Relaxed structures: P4/nmm BiOI(001) on Pm-3m BaSnO3(100)

1 cell of BiOI(001) on 1 of BaSnO3(100), with [010] along [010]; the film is strained by +3.2% and +3.2% in the plane and −3.0% along its normal. The learned potential PET-MAD placed the film on the substrate, for up to three pairs of terminations. DFT then relaxed up to 6 Å on each side of the interface, with the rest of the substrate held and the rest of the film rigid, and the same atoms of each slab alone.

The interface (5 Ba, 4 Bi, 4 I, 19 O and 5 Sn atoms), relaxed in r2SCAN+rVV10:
37
Lattice="4.1233 0 0 0 4.1233 0 0 0 50.4" pbc="T T F"
Sn 2.06 2.06 6.892
O 4.122 2.059 6.873
O 2.064 4.122 6.873
O 2.062 2.061 8.918
Ba 4.122 4.12 8.864
O 0.001 2.061 10.974
Sn 2.062 2.06 10.98
O 2.064 4.122 10.975
Ba 0 0 13.034
O 2.062 2.062 13.034
O 2.062 0 15.096
O 0 2.062 15.096
Sn 2.062 2.062 15.096
Ba 0 0 17.158
O 2.062 2.062 17.158
O 2.062 0 19.219
O 0 2.062 19.219
Sn 2.062 2.062 19.219
Ba 0 0 21.26
O 2.061 2.062 21.278
O 2.061 0.001 23.327
O 4.123 2.062 23.33
Sn 2.061 2.062 23.356
Ba 4.12 0 25.272
O 2.063 2.064 25.394
I 2.052 0.069 28.6
Bi 4.098 2.141 30.411
O 4.098 0.073 31.562
O 2.047 2.138 31.566
Bi 2.036 0.076 32.733
I 4.099 2.139 34.521
I 2.039 0.078 37.561
Bi 4.098 2.138 39.349
O 4.102 0.075 40.512
O 2.038 2.139 40.515
Bi 2.029 0.072 41.676
I 4.109 2.143 43.477

The strained slab of P4/nmm BiOI(001) alone (4 Bi, 4 I and 4 O atoms), relaxed in r2SCAN+rVV10:
12
Lattice="4.1233 0 0 0 4.1233 0 0 0 28" pbc="T T F"
I 2.039 0.081 6.562
Bi 4.093 2.139 8.366
O 4.098 0.079 9.527
O 2.037 2.139 9.529
Bi 2.035 0.08 10.694
I 4.098 2.143 12.482
I 2.038 0.082 15.522
Bi 4.097 2.142 17.31
O 4.101 0.078 18.473
O 2.037 2.142 18.476
Bi 2.028 0.076 19.637
I 4.108 2.147 21.438

The interface (5 Ba, 4 Bi, 4 I, 19 O and 5 Sn atoms), relaxed in r2SCAN+rVV10:
37
Lattice="4.1233 0 0 0 4.1233 0 0 0 50.4" pbc="T T F"
O 2.059 2.06 6.896
Ba 0.001 4.122 7.02
Sn 2.061 2.059 8.935
O 0 2.06 8.956
O 2.062 4.122 8.957
O 2.061 2.062 11.006
Ba 4.121 4.12 11.035
O 2.062 0 13.069
O 0 2.062 13.069
Sn 2.062 2.062 13.069
Ba 0 0 15.131
O 2.062 2.062 15.131
O 2.062 0 17.192
O 0 2.062 17.192
Sn 2.062 2.062 17.192
Ba 0 0 19.254
O 2.062 2.062 19.254
O 2.061 0 21.318
O 0 2.062 21.318
Sn 2.061 2.062 21.307
Ba 4.123 0 23.416
O 2.061 2.062 23.368
O 2.061 0.001 25.423
Sn 2.061 2.062 25.384
O 4.122 2.062 25.423
I 2.013 2.075 28.625
Bi 4.047 0.017 30.387
O 2.003 0.015 31.553
O 4.061 2.076 31.553
Bi 1.997 2.076 32.715
I 4.06 0.016 34.502
I 2 2.078 37.543
Bi 4.059 0.015 39.331
O 1.999 0.016 40.497
O 4.063 2.075 40.494
Bi 1.99 2.072 41.658
I 4.069 0.02 43.459
